Relaxed structures: Cu(111) on Sb2O3(100) (valentinite structure)

The metal film is strained to fit the substrate, and the learned potential PET-MAD placed it. DFT then relaxed the substrate's upper half and the film's two nearest planes, with the rest of the film rigid.

The substrate's slab alone (48 O and 32 Sb atoms), relaxed in r2SCAN+rVV10:
80
Lattice="0 -10.7791 0 12.3666 -5.3895 0 0 0 28.6645" pbc="T T F"
Sb 4.561 -12.497 5.5
Sb 1.617 -9.803 5.501
Sb 4.561 -7.107 5.5
Sb 1.617 -4.413 5.501
O 5.505 -8.781 6.046
O 0.673 -6.086 6.047
O 5.505 -3.391 6.046
O 0.673 -0.697 6.047
O 3.236 -10.612 6.309
O 2.942 -7.917 6.309
O 3.236 -5.222 6.309
O 2.942 -2.528 6.309
O 5.448 -11.584 7.039
O 0.732 -8.891 7.042
O 5.448 -6.195 7.039
O 0.732 -3.501 7.042
Sb 4.716 -9.78 7.525
Sb 1.462 -7.085 7.527
Sb 4.716 -4.391 7.525
Sb 1.462 -1.696 7.527
Sb 10.789 -14.452 7.853
Sb 7.758 -11.757 7.855
Sb 10.789 -9.063 7.853
Sb 7.758 -6.367 7.855
O 11.65 -12.68 8.399
O 6.896 -9.985 8.401
O 11.65 -7.29 8.399
O 6.896 -4.596 8.401
O 9.285 -13.576 8.913
O 9.261 -10.881 8.916
O 9.285 -8.186 8.913
O 9.261 -5.492 8.916
O 11.642 -15.383 9.392
O 6.905 -12.688 9.393
O 11.642 -9.993 9.392
O 6.905 -7.298 9.393
Sb 10.791 -11.743 9.948
Sb 7.759 -9.048 9.948
Sb 10.791 -6.353 9.948
Sb 7.759 -3.658 9.948
Sb 4.562 -12.509 10.38
Sb 1.619 -9.812 10.378
Sb 4.562 -7.12 10.38
Sb 1.619 -4.423 10.378
O 5.448 -8.861 10.925
O 0.732 -6.166 10.921
O 5.448 -3.472 10.925
O 0.732 -0.776 10.921
O 3.138 -10.684 11.397
O 3.041 -7.989 11.396
O 3.138 -5.295 11.397
O 3.041 -2.6 11.396
O 5.468 -11.59 11.922
O 0.71 -8.893 11.918
O 5.468 -6.2 11.922
O 0.71 -3.503 11.918
Sb 4.641 -9.808 12.475
Sb 1.541 -7.111 12.471
Sb 4.641 -4.418 12.475
Sb 1.541 -1.721 12.471
Sb 10.907 -14.491 12.742
Sb 7.639 -11.798 12.743
Sb 10.907 -9.101 12.742
Sb 7.639 -6.408 12.743
O 11.627 -12.68 13.235
O 6.917 -9.988 13.238
O 11.627 -7.291 13.235
O 6.917 -4.598 13.238
O 9.427 -13.655 13.966
O 9.117 -10.96 13.968
O 9.427 -8.265 13.966
O 9.117 -5.57 13.968
O 11.682 -15.493 14.227
O 6.863 -12.8 14.229
O 11.682 -10.104 14.227
O 6.863 -7.411 14.229
Sb 10.733 -11.772 14.777
Sb 7.813 -9.079 14.778
Sb 10.733 -6.383 14.777
Sb 7.813 -3.689 14.778

The strained film alone (96 Cu atoms), relaxed in r2SCAN+rVV10:
96
Lattice="0 -10.7791 0 12.3666 -5.3895 0 0 0 28.6645" pbc="T T F"
Cu 10.686 -15.366 16.964
Cu 6.564 -13.57 16.964
Cu 9.14 -13.345 16.964
Cu 11.717 -13.121 16.964
Cu 2.442 -11.773 16.964
Cu 5.018 -11.549 16.964
Cu 7.594 -11.324 16.964
Cu 10.171 -11.1 16.964
Cu 0.896 -9.752 16.964
Cu 3.472 -9.528 16.964
Cu 6.049 -9.303 16.964
Cu 8.625 -9.078 16.964
Cu 11.201 -8.854 16.964
Cu 1.926 -7.507 16.964
Cu 4.503 -7.282 16.964
Cu 7.079 -7.057 16.964
Cu 9.655 -6.833 16.964
Cu 12.232 -6.608 16.964
Cu 0.38 -5.485 16.964
Cu 2.957 -5.261 16.964
Cu 5.533 -5.036 16.964
Cu 8.11 -4.812 16.964
Cu 1.411 -3.24 16.964
Cu 3.987 -3.015 16.964
Cu 9.346 -14.805 18.992
Cu 11.922 -14.58 18.992
Cu 5.224 -13.008 18.992
Cu 7.8 -12.784 18.992
Cu 10.376 -12.559 18.992
Cu 1.102 -11.212 18.992
Cu 3.678 -10.987 18.992
Cu 6.254 -10.763 18.992
Cu 8.831 -10.538 18.992
Cu 11.407 -10.314 18.992
Cu 2.132 -8.966 18.992
Cu 4.708 -8.742 18.992
Cu 7.285 -8.517 18.992
Cu 9.861 -8.292 18.992
Cu 0.586 -6.945 18.992
Cu 3.163 -6.721 18.992
Cu 5.739 -6.496 18.992
Cu 8.315 -6.271 18.992
Cu 10.892 -6.047 18.992
Cu 1.617 -4.699 18.992
Cu 4.193 -4.475 18.992
Cu 6.77 -4.25 18.992
Cu 0.071 -2.678 18.992
Cu 2.647 -2.454 18.992
Cu 12.13 -16.035 21.033
Cu 8.007 -14.239 21.033
Cu 10.584 -14.014 21.033
Cu 3.885 -12.442 21.033
Cu 6.462 -12.218 21.033
Cu 9.038 -11.993 21.033
Cu 11.614 -11.769 21.033
Cu 2.339 -10.421 21.033
Cu 4.916 -10.197 21.033
Cu 7.492 -9.972 21.033
Cu 10.069 -9.747 21.033
Cu 0.794 -8.4 21.033
Cu 3.37 -8.175 21.033
Cu 5.946 -7.951 21.033
Cu 8.523 -7.726 21.033
Cu 11.099 -7.502 21.033
Cu 1.824 -6.154 21.033
Cu 4.401 -5.93 21.033
Cu 6.977 -5.705 21.033
Cu 9.553 -5.481 21.033
Cu 0.278 -4.133 21.033
Cu 2.855 -3.909 21.033
Cu 5.431 -3.684 21.033
Cu 1.309 -1.888 21.033
Cu 10.756 -15.436 23.089
Cu 6.633 -13.64 23.089
Cu 9.21 -13.415 23.089
Cu 11.786 -13.191 23.089
Cu 2.511 -11.843 23.089
Cu 5.088 -11.619 23.089
Cu 7.664 -11.394 23.089
Cu 10.24 -11.17 23.089
Cu 0.965 -9.822 23.089
Cu 3.542 -9.598 23.089
Cu 6.118 -9.373 23.089
Cu 8.694 -9.149 23.089
Cu 11.271 -8.924 23.089
Cu 1.996 -7.577 23.089
Cu 4.572 -7.352 23.089
Cu 7.149 -7.128 23.089
Cu 9.725 -6.903 23.089
Cu 12.301 -6.678 23.089
Cu 0.45 -5.556 23.089
Cu 3.026 -5.331 23.089
Cu 5.603 -5.106 23.089
Cu 8.179 -4.882 23.089
Cu 1.481 -3.31 23.089
Cu 4.057 -3.085 23.089
